Relaxed surfaces of ScHfGe (P4/nmm)

Miller indices refer to the conventional cell with roughly a = 4.0 Å, c = 7.2 Å. A slab's termination, or an adsorbate's site, needn't be the most stable one. Unless it was free, the lattice is the bulk crystal's, which may come from another functional.

A (001) slab (4 Ge, 4 Hf and 4 Sc atoms), relaxed in r2SCAN:
12
Lattice="4.0541 0 0 0 4.0541 0 0 0 27.6385" pbc="T T F"
Sc 1.014 1.014 7.59
Ge 3.041 3.041 7.979
Hf 3.041 1.014 10.077
Hf 1.014 3.041 10.077
Ge 1.014 1.014 12.147
Sc 3.041 3.041 12.671
Sc 1.014 1.014 14.967
Ge 3.041 3.041 15.491
Hf 3.041 1.014 17.561
Hf 1.014 3.041 17.561
Ge 1.014 1.014 19.66
Sc 3.041 3.041 20.048

A (001) slab with H added as an adsorbate (16 Ge, 1 H, 16 Hf and 16 Sc atoms), relaxed in r2SCAN with the first 24 atoms held:
49
Lattice="8.1082 0 0 0 8.1082 0 0 0 27.6385" pbc="T T F"
Sc 1.014 1.014 6.34
Sc 5.068 1.014 6.34
Sc 1.014 5.068 6.34
Sc 5.068 5.068 6.34
Ge 3.041 3.041 6.729
Ge 7.095 3.041 6.729
Ge 3.041 7.095 6.729
Ge 7.095 7.095 6.729
Hf 3.041 1.014 8.827
Hf 7.095 1.014 8.827
Hf 1.014 3.041 8.827
Hf 5.068 3.041 8.827
Hf 3.041 5.068 8.827
Hf 7.095 5.068 8.827
Hf 1.014 7.095 8.827
Hf 5.068 7.095 8.827
Ge 1.014 1.014 10.897
Ge 5.068 1.014 10.897
Ge 1.014 5.068 10.897
Ge 5.068 5.068 10.897
Sc 3.041 3.041 11.421
Sc 7.095 3.041 11.421
Sc 3.041 7.095 11.421
Sc 7.095 7.095 11.421
Sc 1.014 0.997 13.71
Sc 5.068 1.003 13.724
Sc 1.014 5.084 13.71
Sc 5.068 5.078 13.724
Ge 3.053 3.041 14.233
Ge 7.083 3.041 14.233
Ge 3.059 7.095 14.254
Ge 7.076 7.095 14.254
Hf 1.014 3.041 16.218
Hf 3.061 1.01 16.314
Hf 7.074 1.01 16.314
Hf 5.068 3.041 16.317
Hf 3.061 5.071 16.314
Hf 7.074 5.071 16.314
Hf 1.014 7.095 16.288
Hf 5.068 7.095 16.4
Ge 1.014 1.118 18.291
Ge 1.014 4.964 18.291
Ge 5.068 0.998 18.441
Ge 5.068 5.083 18.441
Sc 3.076 3.041 18.794
Sc 7.059 3.041 18.794
Sc 2.766 7.095 18.938
Sc 7.369 7.095 18.938
H 1.014 7.095 20.018

A (001) slab with H added as an adsorbate (16 Ge, 1 H, 16 Hf and 16 Sc atoms), relaxed in r2SCAN with the first 24 atoms held:
49
Lattice="8.1082 0 0 0 8.1082 0 0 0 27.6385" pbc="T T F"
Sc 1.014 1.014 6.34
Sc 5.068 1.014 6.34
Sc 1.014 5.068 6.34
Sc 5.068 5.068 6.34
Ge 3.041 3.041 6.729
Ge 7.095 3.041 6.729
Ge 3.041 7.095 6.729
Ge 7.095 7.095 6.729
Hf 3.041 1.014 8.827
Hf 7.095 1.014 8.827
Hf 1.014 3.041 8.827
Hf 5.068 3.041 8.827
Hf 3.041 5.068 8.827
Hf 7.095 5.068 8.827
Hf 1.014 7.095 8.827
Hf 5.068 7.095 8.827
Ge 1.014 1.014 10.897
Ge 5.068 1.014 10.897
Ge 1.014 5.068 10.897
Ge 5.068 5.068 10.897
Sc 3.041 3.041 11.421
Sc 7.095 3.041 11.421
Sc 3.041 7.095 11.421
Sc 7.095 7.095 11.421
Sc 1.019 1.019 13.719
Sc 5.062 1.019 13.719
Sc 1.019 5.062 13.719
Sc 5.062 5.062 13.719
Ge 7.095 3.041 14.242
Ge 3.041 7.095 14.242
Ge 7.095 7.095 14.234
Ge 3.041 3.041 14.257
Hf 3.041 1.013 16.322
Hf 7.095 1.014 16.289
Hf 1.013 3.041 16.322
Hf 5.068 3.041 16.322
Hf 3.041 5.068 16.322
Hf 7.095 5.067 16.289
Hf 1.014 7.095 16.289
Hf 5.067 7.095 16.289
Ge 0.997 0.997 18.379
Ge 5.085 0.997 18.379
Ge 0.997 5.085 18.379
Ge 5.085 5.085 18.379
Sc 7.095 3.041 18.826
Sc 3.041 7.095 18.826
Sc 7.095 7.095 18.806
Sc 3.041 3.041 19.02
H 3.041 3.041 20.879
